Relaxed structures from a DFT study of an O vacancy near the interface of amorphous HfO2 on amorphous SiO2

They can include metastable forms and reference structures, such as a clean host or a free molecule. Learned potentials proposed many of the starting structures, and made any amorphous part.

A reaction's end (Hf40O149Si35), relaxed in r2SCAN:
224
Lattice="11 0 0 0 11 0 0 0 24.3671" pbc="T T T"
O 7.046 3.673 0.104
Hf 8.032 7.344 0.141
Si 7.989 2.343 0.176
Hf 3.321 10.779 0.187
O 1.208 3.257 0.571
O 0.789 8.755 0.566
O 7.015 1.234 0.918
Hf 4.322 7.62 0.871
O 9.314 2.768 1.055
Hf 10.592 4.607 1.131
O 6.24 8.012 1.202
O 1.659 0.274 1.252
O 9.023 8.697 1.393
Hf 10.832 10.429 1.418
O 8.724 5.821 1.486
Hf 7.258 10.07 1.467
O 3.999 0.895 1.841
O 3.445 9.281 1.854
O 8.993 0.124 2.001
Hf 2.242 2.098 2.067
O 0.665 5.843 2.264
O 4.162 3.377 2.514
O 3.464 6.707 2.458
Hf 5.658 1.949 2.687
O 0.153 1.34 2.889
O 5.837 10.786 2.92
O 7.382 3.003 2.969
O 0.204 9.119 3.002
Hf 9.237 1.867 3.106
O 9.826 4.103 3.21
Hf 7.915 4.96 3.216
Hf 1.64 7.617 3.205
O 7.532 9.116 3.296
O 1.506 3.422 3.413
Hf 9.333 8.269 3.397
Hf 3.738 10.444 3.482
O 5.999 5.493 3.636
Hf 4.029 5.091 3.669
O 2.549 0.99 3.904
Hf 0.399 4.963 4.319
O 8.364 6.652 4.333
O 8.176 0.587 4.37
O 10.93 7.081 4.382
O 2.766 8.745 4.447
O 5.359 1.683 4.618
O 2.205 5.96 4.569
Hf 6.682 10.085 4.847
Hf 1.135 1.948 5
O 10.018 2.304 5.161
O 4.691 10.164 5.21
O 3.893 3.873 5.31
O 9.284 9.084 5.297
O 7.672 4.41 5.449
O 6.165 8.154 5.453
O 4.496 6.273 5.568
O 0.303 0.136 5.696
Hf 6.562 6.203 5.719
O 1.288 3.859 5.82
O 10.202 5.282 6.02
Hf 9.216 0.312 6.075
Hf 4.136 8.353 6.121
Hf 9.852 7.289 6.195
Hf 4.47 2.192 6.335
O 2.446 1.627 6.608
Hf 9.117 3.596 6.581
Hf 2.765 5.135 6.579
O 7.31 10.628 6.697
O 8.087 6.79 7.066
O 0.475 8.012 7.123
O 8.4 1.812 7.151
Hf 0.835 10.054 7.254
O 3.146 7.012 7.418
O 2.789 9.7 7.35
O 4.905 0.548 7.532
O 5.944 2.877 7.576
O 9.808 10.289 7.768
O 3.449 3.672 7.928
O 5.099 8.719 7.888
O 0.019 3.037 8.005
O 1.279 5.481 8.049
O 5.869 5.765 8.045
Hf 6.788 0.964 8.226
Hf 1.846 2.234 8.496
O 8.823 4.234 8.49
O 0.891 0.461 8.691
Hf 1.698 7.393 8.789
Hf 7.831 6.034 8.949
Hf 4.046 10.316 8.94
Hf 5.144 3.997 9.222
Hf 10.842 4.609 9.252
O 9.816 6.474 9.309
Hf 4.941 7.354 9.343
O 3.34 1.249 9.494
O 8.462 1.118 9.645
O 0.462 8.932 9.566
O 6.119 10.427 9.591
O 3.218 8.457 9.662
Hf 10.1 10.801 9.737
O 6.973 7.587 9.823
O 3.833 5.761 9.897
O 5.995 2.191 10.031
O 6.897 4.627 10.185
O 1.416 3.511 10.276
O 1.116 6.272 10.521
Hf 7.998 2.91 10.575
O 9.093 9.251 10.656
O 9.873 3.67 10.906
Hf 10.48 7.687 10.929
O 4.019 3.617 10.994
Hf 7.087 9.35 11.006
O 10.868 0.874 11.159
O 5.156 8.305 11.3
O 3.904 10.554 11.254
Hf 4.209 1.645 11.376
Hf 2.622 5.046 11.429
Hf 0.313 2.585 11.912
O 9.092 6.654 11.987
O 7.406 10.912 12.136
Si 4.226 9.295 12.211
O 2.415 1.86 12.373
O 7.855 2.457 12.445
O 0.43 8.03 12.601
O 5.446 1.544 12.884
Si 7.016 1.188 13.034
O 1.071 4.336 12.964
O 3.509 5.921 12.961
O 7.341 8.234 13.004
O 3.028 8.699 13.111
Si 8.503 7.121 13.391
O 5.306 9.763 13.366
O 0.369 1.891 13.799
Si 1.901 1.422 13.887
Si 6.208 8.676 14.144
O 2.064 10.859 14.103
O 7.783 5.949 14.232
Si 0.169 7.686 14.15
O 9.681 4.185 14.262
Si 4.328 6.076 14.335
Si 0.281 4.596 14.406
O 5.382 7.325 14.39
O 9.561 7.892 14.36
Si 2.467 9.37 14.498
O 7.426 0.909 14.572
O 5.086 4.66 14.587
O 0.478 6.178 14.599
O 2.83 2.182 14.951
O 1.144 8.622 15.036
Si 8.457 4.799 15.159
O 7.049 9.369 15.334
O 3.628 9.38 15.635
O 3.435 6.338 15.688
O 0.746 3.925 15.802
O 7.246 3.881 15.761
Si 7.592 10.87 15.776
Si 5.629 4.005 15.971
O 4.966 2.575 16.327
O 9.12 10.943 16.324
Si 3.437 2.061 16.443
O 9.212 5.454 16.427
O 0.262 1.489 16.854
O 6.648 0.291 17.007
O 3.313 0.567 17.009
Si 0.872 2.996 17.116
Si 3.744 10.011 17.144
O 5.09 4.965 17.191
Si 4.12 6.277 17.162
O 2.47 2.94 17.413
Si 9.951 0.737 17.471
O 5.152 7.503 17.457
Si 8.902 5.822 17.958
O 7.565 6.687 18.019
O 2.669 9.184 18.036
Si 5.838 10.4 18.09
O 9.07 1.918 18.186
O 3.004 6.504 18.318
O 0.095 3.548 18.443
O 10.141 6.676 18.513
Si 6.359 7.566 18.549
O 6.755 9.124 18.545
O 10.35 10.69 18.646
O 8.658 4.47 18.807
Si 9.614 3.195 19.04
Si 2.632 7.928 19.055
O 5.745 0.312 19.43
O 1.18 7.793 19.685
Si 10.66 7.334 19.883
O 5.92 7.053 20.028
Si 9.787 10.272 20.111
O 3.678 8.323 20.241
O 9.805 8.663 20.251
O 8.271 10.787 20.297
Si 6.853 0.5 20.585
O 9.569 2.877 20.642
O 7.081 2.078 20.785
O 10.518 6.223 21.063
Si 4.763 7.475 21.094
O 10.729 10.958 21.236
Si 8.258 2.823 21.603
O 3.968 6.192 21.663
O 6.234 10.886 21.941
O 7.73 4.296 22
O 5.44 8.39 22.269
O 0.929 1.889 22.603
Si 10.664 6.578 22.644
O 1.023 7.519 22.631
Si 0.347 0.358 22.664
O 2.549 4.112 22.761
O 5.159 4.166 22.756
Si 3.846 5.114 22.88
O 1.659 10.304 22.925
O 8.482 2.017 23.013
Si 6.13 9.683 22.982
O 9.399 7.419 23.126
Si 6.654 4.599 23.184
Si 1.944 2.798 23.498
Si 1.562 8.712 23.542
O 6.746 6.132 23.591
O 10.775 5.32 23.672
O 3.166 8.66 23.817
O 7.512 9.336 23.757
O 10.408 0.072 23.915
O 3.096 1.789 24.041
O 3.866 5.948 24.254
O 5.267 10.232 24.264

A reaction's end (H2Hf40O149Si35), relaxed in HSE06:
226
Lattice="11 0 0 0 11 0 0 0 24.3671" pbc="T T T"
O 7.028 3.673 0.105
Hf 8.018 7.349 0.138
Si 7.976 2.351 0.178
Hf 3.317 10.786 0.19
O 0.772 8.78 0.546
O 1.187 3.267 0.567
O 7.01 1.242 0.925
Hf 4.31 7.627 0.866
O 9.298 2.781 1.053
Hf 10.576 4.623 1.125
O 6.226 8.025 1.192
O 1.664 0.276 1.263
O 8.997 8.699 1.393
Hf 10.834 10.442 1.41
O 8.718 5.827 1.491
Hf 7.252 10.075 1.467
O 3.997 0.907 1.844
O 3.458 9.298 1.843
O 8.992 0.127 1.991
Hf 2.239 2.107 2.058
O 0.657 5.845 2.268
O 4.158 3.39 2.523
O 3.455 6.716 2.456
Hf 5.648 1.958 2.692
O 0.143 1.34 2.885
O 5.832 10.798 2.921
O 7.375 3.009 2.972
O 0.195 9.111 2.982
Hf 9.231 1.869 3.096
O 9.82 4.107 3.202
Hf 7.913 4.96 3.223
Hf 1.631 7.616 3.212
O 7.525 9.13 3.297
O 1.492 3.42 3.408
Hf 9.324 8.282 3.395
Hf 3.729 10.455 3.477
O 6 5.507 3.64
Hf 4.03 5.106 3.674
O 2.541 1.002 3.896
Hf 0.396 4.965 4.306
O 8.356 6.668 4.332
O 8.176 0.591 4.365
O 10.923 7.086 4.376
O 2.761 8.754 4.435
O 5.342 1.689 4.62
O 2.201 5.964 4.567
Hf 6.672 10.099 4.844
Hf 1.128 1.953 4.992
O 10.011 2.311 5.156
O 4.682 10.164 5.199
O 3.893 3.89 5.316
O 9.288 9.085 5.295
O 7.674 4.427 5.438
O 6.158 8.171 5.459
O 4.496 6.287 5.563
O 0.294 0.151 5.702
Hf 6.564 6.226 5.704
O 1.283 3.865 5.81
O 10.2 5.287 6.001
Hf 9.207 0.329 6.075
Hf 4.127 8.363 6.121
Hf 9.846 7.291 6.185
Hf 4.459 2.203 6.337
O 2.438 1.64 6.608
Hf 9.117 3.609 6.574
Hf 2.755 5.14 6.577
O 7.308 10.65 6.688
O 8.393 1.83 7.147
O 8.087 6.786 7.063
O 0.461 8.023 7.12
Hf 0.822 10.063 7.254
O 3.138 7.014 7.411
O 2.775 9.698 7.353
O 4.898 0.558 7.531
O 5.931 2.881 7.58
O 9.806 10.311 7.767
O 3.442 3.679 7.928
O 5.084 8.724 7.889
O 0.025 3.05 8.013
O 1.27 5.495 8.047
O 5.862 5.773 8.065
Hf 6.78 0.975 8.225
Hf 1.843 2.241 8.497
O 8.835 4.257 8.476
O 0.888 0.468 8.691
Hf 1.693 7.406 8.779
Hf 7.825 6.036 8.949
Hf 4.04 10.321 8.936
Hf 5.141 4.003 9.225
Hf 10.84 4.622 9.257
O 9.807 6.479 9.327
Hf 4.937 7.361 9.344
O 3.335 1.253 9.5
O 8.452 1.123 9.639
O 0.454 8.938 9.561
O 6.112 10.433 9.583
O 3.215 8.461 9.659
Hf 10.099 10.813 9.736
O 6.964 7.591 9.821
O 3.838 5.766 9.906
O 5.99 2.2 10.031
O 6.904 4.621 10.178
O 1.411 3.526 10.284
O 1.115 6.284 10.513
Hf 7.993 2.904 10.583
O 9.092 9.264 10.652
O 9.867 3.668 10.899
Hf 10.474 7.697 10.93
O 4.011 3.621 10.992
Hf 7.082 9.355 10.997
O 10.856 0.892 11.154
O 5.153 8.323 11.298
O 3.904 10.563 11.255
Hf 4.201 1.651 11.38
Hf 2.622 5.058 11.426
Hf 0.31 2.595 11.916
O 9.088 6.672 11.99
O 7.392 10.912 12.132
Si 4.223 9.307 12.213
O 2.408 1.868 12.384
O 7.853 2.449 12.447
O 0.426 8.025 12.602
O 5.446 1.547 12.88
Si 7.01 1.185 13.033
O 1.051 4.345 12.971
O 3.506 5.924 12.964
O 7.335 8.241 13
O 3.023 8.719 13.111
Si 8.499 7.133 13.392
O 5.3 9.766 13.371
O 0.36 1.903 13.799
Si 1.886 1.427 13.893
Si 0.16 7.69 14.149
Si 6.205 8.68 14.139
O 2.031 10.863 14.098
O 7.783 5.96 14.23
O 9.667 4.193 14.279
Si 4.325 6.084 14.334
Si 0.265 4.603 14.413
O 5.378 7.332 14.386
O 9.556 7.906 14.355
Si 2.452 9.383 14.495
O 7.425 0.903 14.566
O 5.077 4.669 14.59
O 0.458 6.184 14.603
O 2.815 2.169 14.964
O 1.137 8.623 15.031
Si 8.444 4.814 15.166
O 7.05 9.37 15.326
O 3.603 9.408 15.638
O 3.437 6.349 15.687
O 0.732 3.935 15.808
O 7.231 3.898 15.761
Si 7.587 10.869 15.771
Si 5.616 4.016 15.973
O 4.945 2.592 16.33
O 9.108 10.952 16.331
O 9.189 5.472 16.433
Si 3.422 2.068 16.454
O 0.244 1.504 16.852
O 6.632 0.285 16.991
O 3.307 0.581 17.035
Si 0.855 3.004 17.119
Si 3.729 10.023 17.149
O 5.08 4.976 17.19
Si 4.114 6.285 17.16
O 2.45 2.947 17.415
Si 9.94 0.749 17.473
O 5.143 7.508 17.466
Si 8.888 5.832 17.965
O 7.553 6.693 18.036
O 2.665 9.19 18.043
Si 5.829 10.403 18.082
O 9.062 1.928 18.189
O 2.995 6.51 18.309
O 0.084 3.551 18.449
O 10.124 6.687 18.519
O 6.74 9.13 18.543
Si 6.347 7.574 18.556
O 10.349 10.708 18.644
O 8.653 4.478 18.806
Si 9.604 3.202 19.043
Si 2.626 7.929 19.051
O 5.751 0.32 19.416
O 1.174 7.789 19.673
H 3.728 3.214 19.815
Si 10.655 7.345 19.881
O 5.912 7.067 20.034
H 4.391 3.122 20.141
Si 9.793 10.287 20.108
O 3.664 8.316 20.242
O 9.816 8.681 20.248
O 8.277 10.796 20.292
Si 6.854 0.496 20.575
O 9.547 2.888 20.643
O 7.069 2.072 20.794
O 10.511 6.241 21.065
Si 4.751 7.476 21.096
O 10.732 10.973 21.233
Si 8.24 2.826 21.607
O 3.966 6.189 21.66
O 6.232 10.864 21.916
O 7.705 4.294 22.001
O 5.423 8.386 22.275
O 0.942 1.9 22.59
Si 10.653 6.599 22.643
O 1.005 7.546 22.623
Si 0.356 0.374 22.655
O 2.541 4.122 22.769
O 5.144 4.169 22.765
Si 3.838 5.12 22.879
O 1.663 10.32 22.916
O 8.466 2.028 23.018
Si 6.12 9.682 22.974
O 9.381 7.427 23.121
Si 6.639 4.598 23.189
Si 1.934 2.811 23.503
Si 1.552 8.733 23.532
O 6.737 6.127 23.6
O 10.769 5.348 23.675
O 3.15 8.672 23.823
O 7.495 9.336 23.755
O 10.423 0.098 23.909
O 3.076 1.811 24.074
O 3.857 5.96 24.246
O 5.256 10.251 24.239

A reaction's end (H2Hf40O149Si35), relaxed in HSE06:
226
Lattice="11 0 0 0 11 0 0 0 24.3671" pbc="T T T"
Si 7.961 2.367 0.148
O 7.008 3.683 0.055
Hf 7.96 7.366 0.14
Hf 3.272 10.779 0.188
O 0.711 8.76 0.497
O 1.147 3.286 0.564
O 6.994 1.257 0.897
Hf 4.266 7.614 0.854
O 9.271 2.802 1.044
Hf 10.549 4.635 1.138
O 1.593 0.269 1.249
O 6.172 8.063 1.171
Hf 10.78 10.4 1.346
O 8.965 8.734 1.376
Hf 7.238 10.106 1.449
O 8.675 5.86 1.512
O 3.954 0.906 1.847
O 3.439 9.309 1.828
O 8.979 0.153 1.969
Hf 2.182 2.091 2.055
O 0.638 5.855 2.278
O 4.16 3.406 2.523
O 3.427 6.713 2.45
Hf 5.626 1.972 2.68
O 0.142 1.403 2.901
O 5.822 10.812 2.902
O 7.358 3.016 2.968
O 0.172 9.102 2.952
Hf 9.225 1.886 3.091
O 9.806 4.118 3.207
Hf 7.892 4.968 3.234
Hf 1.617 7.62 3.228
O 7.513 9.147 3.285
O 1.507 3.442 3.417
Hf 9.303 8.282 3.39
Hf 3.718 10.462 3.475
O 5.986 5.52 3.646
Hf 4.018 5.105 3.676
O 2.521 0.997 3.901
Hf 0.392 4.97 4.315
O 8.343 6.676 4.343
O 8.185 0.6 4.364
O 10.915 7.095 4.386
O 2.755 8.764 4.437
O 5.333 1.691 4.612
O 2.195 5.974 4.58
Hf 6.672 10.117 4.838
Hf 1.126 1.97 5.003
O 10.008 2.332 5.173
O 4.681 10.175 5.195
O 3.9 3.897 5.324
O 9.283 9.09 5.288
O 7.664 4.434 5.452
O 6.162 8.188 5.467
O 4.496 6.302 5.571
O 0.294 0.164 5.705
Hf 6.562 6.24 5.72
O 1.286 3.877 5.82
O 10.197 5.295 6.013
Hf 9.21 0.342 6.081
Hf 4.136 8.378 6.134
Hf 9.851 7.305 6.193
Hf 4.466 2.206 6.34
O 2.447 1.648 6.618
Hf 9.11 3.624 6.582
Hf 2.764 5.148 6.584
O 7.309 10.665 6.685
O 8.093 6.795 7.074
O 0.473 8.038 7.117
O 8.4 1.839 7.162
Hf 0.834 10.077 7.255
O 3.153 7.024 7.419
O 2.787 9.702 7.372
O 4.9 0.565 7.549
O 5.942 2.884 7.583
O 9.82 10.325 7.774
O 3.458 3.68 7.939
O 5.096 8.728 7.903
O 0.06 3.053 8.043
O 1.29 5.507 8.047
O 5.883 5.784 8.074
Hf 6.785 0.984 8.237
Hf 1.873 2.244 8.522
O 8.853 4.253 8.504
O 0.912 0.471 8.7
Hf 1.71 7.419 8.777
Hf 7.848 6.048 8.961
Hf 4.05 10.327 8.963
Hf 5.162 4.008 9.236
Hf 10.875 4.631 9.271
O 9.842 6.495 9.296
Hf 4.954 7.374 9.368
O 3.353 1.245 9.55
O 8.476 1.126 9.646
O 0.477 8.951 9.562
O 6.118 10.442 9.598
O 3.234 8.468 9.679
Hf 10.127 10.831 9.747
O 6.978 7.601 9.833
O 3.869 5.767 9.911
O 6.023 2.209 10.037
O 6.923 4.634 10.185
O 1.452 3.534 10.305
O 1.143 6.287 10.51
Hf 8.04 2.926 10.562
O 9.119 9.275 10.656
O 9.914 3.682 10.917
Hf 10.497 7.702 10.915
O 4.043 3.624 11.009
Hf 7.105 9.361 11
O 10.895 0.908 11.168
O 5.177 8.348 11.344
O 3.938 10.573 11.345
Hf 4.246 1.655 11.425
Hf 2.667 5.071 11.445
Hf 0.357 2.608 11.939
O 9.086 6.648 11.915
O 7.413 10.902 12.15
Si 4.269 9.318 12.303
O 2.467 1.885 12.448
O 7.913 2.453 12.422
O 0.444 7.981 12.599
O 5.514 1.568 12.916
O 3.621 5.952 12.938
Si 7.08 1.2 13.037
O 1.111 4.357 12.991
O 7.359 8.214 12.981
O 3.078 8.706 13.208
Si 8.499 7.068 13.329
O 5.343 9.766 13.473
O 0.41 1.945 13.837
Si 1.918 1.413 13.939
O 7.795 5.862 14.127
Si 0.152 7.65 14.143
O 1.986 10.834 14.067
Si 6.312 8.695 14.182
O 9.723 4.155 14.319
Si 4.407 6.096 14.333
O 9.543 7.824 14.315
Si 0.32 4.582 14.443
O 5.48 7.343 14.47
Si 2.405 9.376 14.543
O 7.576 0.933 14.551
O 5.104 4.648 14.6
O 0.485 6.165 14.627
O 1.074 8.62 15.032
O 2.868 2.039 15.065
Si 8.458 4.784 15.142
O 7.263 9.42 15.284
O 3.455 6.349 15.639
Si 7.984 10.872 15.674
O 0.82 3.944 15.84
O 7.249 3.878 15.767
O 3.437 9.444 15.792
Si 5.63 3.978 15.984
O 9.572 10.979 16.037
O 5.017 2.519 16.364
O 9.15 5.527 16.392
Si 3.484 2.014 16.556
H 5.351 10.468 16.721
O 0.503 1.508 16.923
O 7.431 0.301 17.122
Si 4.094 6.263 17.127
Si 0.992 3.051 17.172
O 5.045 4.939 17.178
O 3.299 0.577 17.27
Si 3.368 9.963 17.337
Si 10.151 0.725 17.381
O 5.11 7.492 17.421
O 2.59 3.027 17.457
Si 8.822 5.792 17.939
Si 6.248 10.517 17.87
O 2.177 9.103 18.046
O 9.268 1.907 18.094
O 7.444 6.571 18.058
O 2.947 6.488 18.245
H 4.382 9.648 18.339
O 6.811 9.092 18.408
O 0.184 3.597 18.48
O 10.006 6.686 18.533
Si 6.304 7.574 18.508
O 10.402 10.636 18.557
O 8.677 4.395 18.723
Si 9.691 3.179 19.002
Si 2.463 7.84 19.038
O 5.899 0.368 19.201
O 1.118 7.489 19.781
Si 10.552 7.274 19.916
O 5.842 7.16 20.004
Si 9.841 10.287 20.038
O 3.535 8.303 20.18
O 9.844 8.69 20.247
O 8.333 10.818 20.208
Si 6.897 0.496 20.467
O 9.563 2.869 20.602
O 7.082 2.061 20.761
Si 4.653 7.513 21.049
O 10.315 6.21 21.115
O 10.774 10.997 21.158
Si 8.251 2.825 21.566
O 3.91 6.2 21.622
O 6.224 10.795 21.745
O 7.701 4.292 21.95
O 5.316 8.406 22.246
Si 0.345 0.372 22.612
O 0.927 1.9 22.585
O 0.954 7.525 22.591
O 5.133 4.19 22.698
Si 10.579 6.611 22.664
O 2.525 4.117 22.758
Si 3.818 5.126 22.841
Si 6.063 9.704 22.896
O 1.643 10.308 22.891
O 8.469 2.044 22.992
Si 6.63 4.605 23.132
O 9.356 7.491 23.17
Si 1.903 2.821 23.507
Si 1.511 8.716 23.496
O 6.736 6.132 23.555
O 10.706 5.364 23.694
O 7.415 9.353 23.727
O 10.387 0.074 23.844
O 3.099 8.65 23.826
O 3.028 1.822 24.106
O 5.185 10.348 24.108
O 3.854 5.951 24.218

A reaction's end (Hf40O149Si35), relaxed in HSE06:
224
Lattice="11 0 0 0 11 0 0 0 24.3671" pbc="T T T"
O 7.032 3.662 0.105
Hf 8.024 7.339 0.138
Si 7.982 2.342 0.178
Hf 3.325 10.778 0.188
O 0.781 8.773 0.549
O 1.197 3.259 0.566
O 7.018 1.233 0.926
Hf 4.317 7.617 0.864
O 9.305 2.773 1.053
Hf 10.584 4.614 1.125
O 6.232 8.017 1.192
O 1.672 0.27 1.262
O 9.002 8.689 1.393
Hf 10.843 10.436 1.412
O 8.725 5.817 1.49
Hf 7.259 10.066 1.467
O 4.005 0.899 1.842
O 3.466 9.289 1.842
O 8.999 0.117 1.992
Hf 2.249 2.1 2.058
O 0.664 5.836 2.267
O 4.164 3.382 2.523
O 3.462 6.707 2.454
Hf 5.655 1.95 2.692
O 0.149 1.329 2.884
O 5.838 10.79 2.921
O 7.382 3.001 2.971
O 0.201 9.104 2.983
Hf 9.237 1.86 3.096
O 9.827 4.098 3.202
Hf 7.92 4.951 3.222
Hf 1.638 7.608 3.211
O 7.532 9.123 3.297
O 1.498 3.411 3.407
Hf 9.331 8.274 3.394
Hf 3.736 10.446 3.476
O 6.007 5.498 3.639
Hf 4.037 5.098 3.674
O 2.548 0.994 3.895
Hf 0.403 4.956 4.306
O 8.362 6.66 4.331
O 8.182 0.583 4.366
O 10.93 7.078 4.375
O 2.768 8.745 4.434
O 5.349 1.681 4.619
O 2.208 5.956 4.566
Hf 6.679 10.091 4.844
Hf 1.135 1.944 4.992
O 10.018 2.302 5.156
O 4.688 10.156 5.198
O 3.9 3.881 5.316
O 9.295 9.077 5.295
O 7.681 4.418 5.439
O 6.165 8.163 5.46
O 4.503 6.279 5.563
O 0.301 0.142 5.703
Hf 6.572 6.218 5.703
O 1.29 3.857 5.809
O 10.207 5.279 6.001
Hf 9.214 0.321 6.075
Hf 4.134 8.355 6.121
Hf 9.853 7.282 6.184
Hf 4.467 2.195 6.338
O 2.446 1.633 6.608
Hf 9.125 3.601 6.574
Hf 2.761 5.132 6.577
O 7.315 10.642 6.688
O 8.4 1.821 7.148
O 8.094 6.777 7.063
O 0.468 8.014 7.121
Hf 0.829 10.054 7.256
O 3.143 7.006 7.409
O 2.783 9.691 7.353
O 4.906 0.55 7.532
O 5.938 2.873 7.581
O 9.812 10.304 7.768
O 3.45 3.671 7.928
O 5.091 8.715 7.889
O 0.033 3.042 8.014
O 1.278 5.486 8.048
O 5.869 5.766 8.067
Hf 6.788 0.968 8.226
Hf 1.851 2.233 8.498
O 8.842 4.249 8.476
O 0.896 0.46 8.692
Hf 1.7 7.397 8.781
Hf 7.833 6.028 8.95
Hf 4.048 10.313 8.937
Hf 5.148 3.995 9.226
Hf 10.847 4.613 9.259
O 9.815 6.47 9.329
Hf 4.945 7.353 9.346
O 3.342 1.245 9.501
O 8.459 1.115 9.641
O 0.462 8.93 9.562
O 6.12 10.425 9.584
O 3.223 8.452 9.659
Hf 10.106 10.806 9.738
O 6.972 7.584 9.823
O 3.845 5.758 9.908
O 5.998 2.192 10.032
O 6.912 4.613 10.179
O 1.418 3.518 10.286
O 1.123 6.276 10.515
Hf 8.001 2.896 10.585
O 9.1 9.256 10.653
O 9.875 3.66 10.901
Hf 10.482 7.689 10.931
O 4.019 3.613 10.993
Hf 7.09 9.348 10.999
O 10.864 0.884 11.157
O 5.161 8.315 11.3
O 3.912 10.555 11.256
Hf 4.208 1.643 11.381
Hf 2.629 5.05 11.429
Hf 0.318 2.587 11.918
O 9.094 6.664 11.991
O 7.4 10.905 12.133
Si 4.231 9.299 12.215
O 2.416 1.86 12.387
O 7.86 2.442 12.449
O 0.434 8.015 12.604
O 5.453 1.539 12.881
Si 7.017 1.178 13.034
O 1.06 4.337 12.973
O 3.515 5.916 12.967
O 7.343 8.232 13.003
O 3.03 8.712 13.113
Si 8.507 7.125 13.393
O 5.308 9.758 13.373
O 0.368 1.897 13.802
Si 1.894 1.42 13.896
Si 6.213 8.672 14.142
O 2.037 10.855 14.1
O 7.791 5.951 14.231
Si 0.168 7.68 14.151
O 9.676 4.184 14.283
Si 4.333 6.076 14.337
Si 0.275 4.593 14.416
O 5.386 7.324 14.388
O 9.563 7.896 14.357
Si 2.459 9.375 14.497
O 7.432 0.896 14.567
O 5.086 4.661 14.594
O 0.466 6.175 14.606
O 2.823 2.161 14.968
O 1.144 8.615 15.033
Si 8.452 4.806 15.168
O 7.058 9.362 15.328
O 3.611 9.401 15.639
O 3.445 6.341 15.69
O 0.743 3.927 15.812
O 7.239 3.891 15.765
Si 7.596 10.862 15.773
Si 5.625 4.009 15.977
O 4.955 2.584 16.334
O 9.118 10.947 16.332
O 9.197 5.467 16.434
Si 3.431 2.06 16.458
O 0.255 1.497 16.857
O 6.641 0.277 16.994
O 3.317 0.574 17.038
Si 0.867 2.998 17.124
O 5.087 4.967 17.195
Si 4.122 6.277 17.163
Si 3.737 10.015 17.151
O 2.462 2.94 17.421
Si 9.949 0.743 17.474
O 5.151 7.5 17.467
Si 8.898 5.826 17.966
O 7.562 6.688 18.039
O 2.672 9.183 18.044
Si 5.836 10.396 18.084
O 9.072 1.922 18.19
O 3.003 6.503 18.312
O 0.093 3.545 18.452
O 10.133 6.681 18.519
O 6.747 9.123 18.546
Si 6.355 7.567 18.557
O 10.355 10.7 18.646
O 8.662 4.471 18.807
Si 9.613 3.196 19.045
Si 2.633 7.923 19.053
O 5.755 0.315 19.417
O 1.182 7.784 19.676
Si 10.663 7.338 19.882
O 5.92 7.059 20.035
Si 9.797 10.279 20.109
O 3.673 8.31 20.244
O 9.822 8.673 20.249
O 8.281 10.789 20.291
Si 6.859 0.49 20.575
O 9.555 2.881 20.645
O 7.077 2.065 20.794
O 10.518 6.234 21.065
Si 4.758 7.468 21.096
O 10.736 10.965 21.235
Si 8.247 2.818 21.607
O 3.972 6.18 21.657
O 6.238 10.856 21.915
O 7.713 4.286 22.003
O 5.429 8.377 22.276
O 0.948 1.891 22.59
Si 10.659 6.59 22.644
O 1.01 7.537 22.625
Si 0.361 0.366 22.656
O 2.549 4.11 22.763
O 5.15 4.16 22.761
Si 3.844 5.111 22.877
O 1.669 10.312 22.917
O 8.473 2.019 23.018
Si 6.127 9.674 22.974
O 9.387 7.416 23.122
Si 6.644 4.589 23.188
Si 1.942 2.802 23.501
Si 1.558 8.725 23.533
O 6.741 6.117 23.602
O 10.777 5.339 23.675
O 3.157 8.664 23.822
O 7.502 9.328 23.754
O 10.429 0.09 23.911
O 3.084 1.802 24.069
O 3.861 5.95 24.244
O 5.263 10.243 24.239
